Relaxed surfaces of Y6ZnGe2S14 (P3)

Miller indices refer to the conventional cell with roughly a = 9.9 Å, c = 5.7 Å. A slab's termination, or an adsorbate's site, needn't be the most stable one. Unless it was free, the lattice is the bulk crystal's, which may come from another functional.

A (10-11) slab (6 Ge, 42 S, 18 Y and 3 Zn atoms), relaxed in r2SCAN with the first 27 atoms held:
69
Lattice="9.7456 0 0 4.8728 10.3082 0 0 0 30.0208" pbc="T T F"
Y 10.117 2.577 12.179
S 11.456 8.002 12.496
S 7.826 7.704 12.704
S 4.873 10.065 12.679
S 4.873 3.725 13.439
Y 2.805 5.741 13.512
Y 7.299 5.232 13.869
Zn 9.746 7.723 14.24
Y 12.184 9.96 14.23
S 4.639 0.055 14.315
S 8.139 2.349 14.26
S 9.955 5.279 14.405
S 1.856 1.996 14.508
S 5.113 6.962 14.57
Y 6.935 9.433 14.599
Ge 9.746 1.895 15.729
Y 4.514 2.3 15.925
S 11.698 7.927 16.023
S 14.369 10.026 16.105
S 3.02 4.675 16.173
S 8.028 7.595 16.256
S 6.486 4.335 16.412
Ge 4.873 5.859 16.481
Y 10.117 5.975 17.024
S 6.583 1.091 17.341
S 2.953 0.794 17.55
S 9.746 3.155 17.525
S 11.887 4.674 7.752
S 7.626 4.314 7.864
Zn 9.789 4.098 8.326
S 4.827 0.648 8.549
Y 2.809 2.422 9.07
Y 7.177 1.949 9.216
S 9.566 7.162 9.278
S 12.866 9.228 9.382
S 9.921 1.951 9.463
S 6.753 8.891 9.544
Y 12.055 6.55 9.705
S 5.1 3.653 9.877
Y 7.201 6.098 9.885
Ge 4.875 8.876 10.712
Y 9.388 9.302 10.834
S 4.705 6.672 11.16
S 11.766 4.452 11.318
S 2.976 1.231 11.522
S 8.025 4.184 11.501
S 6.483 0.941 11.657
Ge 4.847 2.422 11.709
S 4.887 7.254 18.2
Y 12.524 9.222 18.342
Y 7.394 8.615 18.784
S 10.069 8.265 18.984
Y 7.421 2.936 19.11
Zn 4.883 0.893 19.184
S 8.072 5.639 19.255
S 5.138 10.28 19.441
Y 1.953 2.351 19.525
S 11.613 5.198 19.513
S 4.709 3.396 19.587
Y 4.461 5.875 20.388
S 6.86 0.694 20.595
Ge 9.714 5.26 20.774
S 3.264 0.28 20.924
S 9.46 3.077 21.107
S 6.44 7.53 21.329
S 12.802 7.921 21.396
Y 10.211 9.01 21.437
Ge 4.939 9.173 21.406
S 9.775 6.54 22.508

A (20-21) slab (6 Ge, 42 S, 18 Y and 3 Zn atoms), relaxed in r2SCAN with the first 26 atoms held:
69
Lattice="9.7456 0 0 4.8728 14.5374 0 0 0 25.5225" pbc="T T F"
S 11.698 11.739 11.001
S 6.583 0.915 11.086
S 8.139 5.893 11.197
S 8.028 11.504 11.331
S 2.953 0.704 11.382
S 11.601 5.642 11.549
S 4.639 3.748 12.014
Y 7.311 3.339 12.068
Ge 4.873 9.942 12.122
S 3.02 8.723 12.226
Y 2.063 2.966 12.592
S 6.486 8.482 12.565
Y 10.117 10.232 12.595
Ge 9.746 5.954 12.734
Zn 4.873 1.234 12.823
Y 4.514 6.401 12.784
Y 12.551 13.66 12.798
Y 7.299 13.299 13.304
S 0.24 0.626 13.388
S 4.873 11.735 13.4
S 9.497 4.027 13.814
S 9.955 13.522 13.793
S 9.746 7.74 14.007
S 6.825 2.021 14.437
S 6.583 5.734 14.522
S 8.139 10.711 14.633
S 11.849 10.952 7.531
S 8.077 1.015 7.665
S 7.641 10.509 7.775
S 8.289 6.684 7.884
S 1.897 0.761 8.021
Zn 9.782 10.432 8.197
S 9.53 13.788 8.281
S 2.796 4.119 8.486
S 6.258 3.612 8.878
Y 12.015 13.372 8.884
Ge 9.731 1.064 9.068
Ge 4.649 4.962 9.154
Y 7.195 12.775 9.209
Y 4.27 1.633 9.283
Y 9.974 5.443 9.271
Y 7.379 8.461 9.591
Y 12.487 9.494 9.597
S 4.754 7.033 9.775
S 5.221 10.38 9.959
S 10.029 8.702 10.15
S 4.711 13.716 10.297
S 9.706 2.882 10.445
S 3.079 1.678 14.702
S 3.206 5.648 15.014
S 11.556 10.49 15.079
Ge 9.724 0.329 15.602
Y 7.217 8.097 15.694
Y 4.333 11.389 15.943
S 12.69 13.724 15.861
Y 5.257 0.596 16.004
Y 11.581 7.772 16.089
S 6.334 13.289 16.086
S 4.601 8.819 16.227
Y 8.147 4.297 16.281
Ge 9.655 10.982 16.275
Zn 5.186 5.222 16.417
Y 2.356 3.568 16.503
S 9.792 2.091 16.948
S 10.391 5.542 17.17
S 9.406 9.028 17.335
S 4.811 3.082 17.381
S 9.718 12.782 17.461
S 6.864 6.219 17.658

A (02-21) slab (6 Ge, 42 S, 18 Y and 3 Zn atoms), relaxed in r2SCAN with the first 25 atoms held:
69
Lattice="9.7456 0 0 -4.8728 14.5374 0 0 0 25.1518" pbc="T T F"
S 4.873 10.183 10.63
S 1.718 8.151 11.086
S 1.92 4.598 11.167
Zn 0 6.134 11.198
S 3.26 13.151 11.263
S -1.952 7.916 11.416
S 8.036 4.388 11.463
S -3.02 12.91 11.601
Y 2.447 10.602 12.14
S -0.21 11.137 12.191
S 3.017 1.547 12.345
Ge 4.873 2.768 12.254
Y -2.805 10.241 12.646
S 6.479 1.296 12.696
Y 0.359 2.962 12.66
Ge 4.873 13.209 12.787
Y 2.81 6.48 12.91
Y -0.372 13.751 12.907
Y 7.307 6.106 13.435
S 4.873 4.555 13.527
S 5.122 7.981 13.515
S 0.234 6.188 13.839
S 4.633 11.288 13.875
S 0 0.464 14.066
S 1.718 12.97 14.522
S 1.697 0.453 7.611
Zn -0.381 1.387 7.592
S 2.861 4.016 7.613
S 3.356 8.417 7.742
S 7.831 3.054 7.939
S 3.139 14.041 7.989
S 6.835 7.985 8.107
S -0.162 6.354 8.748
S -2.021 11.356 8.694
Y 2.512 6.169 8.891
Y 7.081 5.359 9.137
S 1.426 10.889 9.123
Ge 4.947 8.4 9.22
Y -4.425 13.262 9.231
Ge -0.178 12.272 9.251
Y 2.571 2.241 9.389
Y -0.583 8.888 9.418
Y 7.25 1.233 9.844
S -0.133 14.293 10.007
S 5.162 3.14 10.101
S 4.784 6.474 10.423
S 0.153 1.371 10.555
S 2.059 9.303 14.488
Zn 0.104 10.705 14.649
S 8.09 3.536 14.733
S -1.769 9.076 14.881
S -1.877 12.885 14.963
S 1.808 3.132 15.304
Y 7.253 0.991 15.368
Ge 4.887 7.623 15.719
Y 4.367 4.086 16.042
S 2.974 6.468 15.971
Y 0.42 7.744 15.995
Y 1.69 0.395 16.138
Y 3.051 11.263 16.15
S 6.355 6.052 16.229
S 4.764 1.512 16.288
Ge -0.124 3.68 16.381
Y -2.523 10.986 16.621
S 4.934 9.397 17.043
S 0.293 10.505 17.107
S 5.221 12.768 17.216
S -0.524 1.695 17.357
S -0.037 5.494 17.556

A (01-11) slab (6 Ge, 42 S, 18 Y and 3 Zn atoms), relaxed in r2SCAN with the first 31 atoms held:
69
Lattice="9.7456 0 0 -4.8728 10.3082 0 0 0 29.9678" pbc="T T F"
Y 7.307 0.156 12.218
Y 2.447 4.826 12.496
S 3.26 7.522 12.519
S 0.234 0.098 12.626
S -0.21 5.313 12.723
S -3.02 7.182 12.757
S 5.122 1.896 12.919
Y 6.94 4.317 12.852
Ge 4.873 7.068 13.975
Y -0.372 7.539 14.269
S 1.92 2.888 14.423
S 4.633 4.895 14.361
S -1.856 9.926 14.516
S 8.036 2.591 14.632
Ge 4.873 0.8 14.838
S 1.606 9.573 14.764
Zn 0 4.325 14.964
Y 0.359 0.847 15.285
S 1.718 6.264 15.531
S -1.952 5.932 15.764
S 4.873 8.332 15.778
S 4.873 2.06 16.634
Y 2.81 4.081 16.694
Y 7.307 3.554 17.064
Y 2.447 8.223 17.341
S 8.133 0.612 17.364
S 0.234 3.496 17.472
S 1.853 0.271 17.603
S -0.21 8.711 17.568
Y -2.805 7.715 17.698
S 5.122 5.294 17.765
S 3.34 4.109 7.433
S 6.842 3.738 7.818
S -0.2 2.006 7.883
S 0.35 9.209 7.899
Y 2.392 1.828 8.296
Y 6.937 1.043 8.45
Ge 4.93 3.829 8.894
Y -0.547 4.29 9.477
S -1.932 6.679 9.49
Ge 0.002 7.853 9.619
S -2.96 9.848 9.611
S 4.683 1.72 9.696
S 1.443 6.167 9.719
S 3.285 9.491 9.823
Zn 0.01 0.944 10.165
Y 5.333 7.811 10.563
S 1.687 2.895 10.709
S 4.882 5.045 10.783
S 7.792 2.509 10.943
S 0.019 8.963 11.65
Y 2.858 0.634 11.873
Ge -0.003 0.316 18.907
S 1.999 6.094 18.931
Y 4.473 0.609 19.113
S 4.653 8.384 19.245
S -1.63 5.699 19.255
S 3.081 3.017 19.639
S 6.445 2.637 19.706
Ge 4.954 4.239 19.739
Zn 0.025 7.719 19.688
Y 0.506 4.095 20.012
S 1.58 9.417 20.369
S -1.887 8.954 20.624
S 0.047 1.51 20.709
Y 2.794 7.266 21.046
S 5.024 5.579 21.58
Y -2.112 6.631 21.553
S 0.46 6.03 22.059
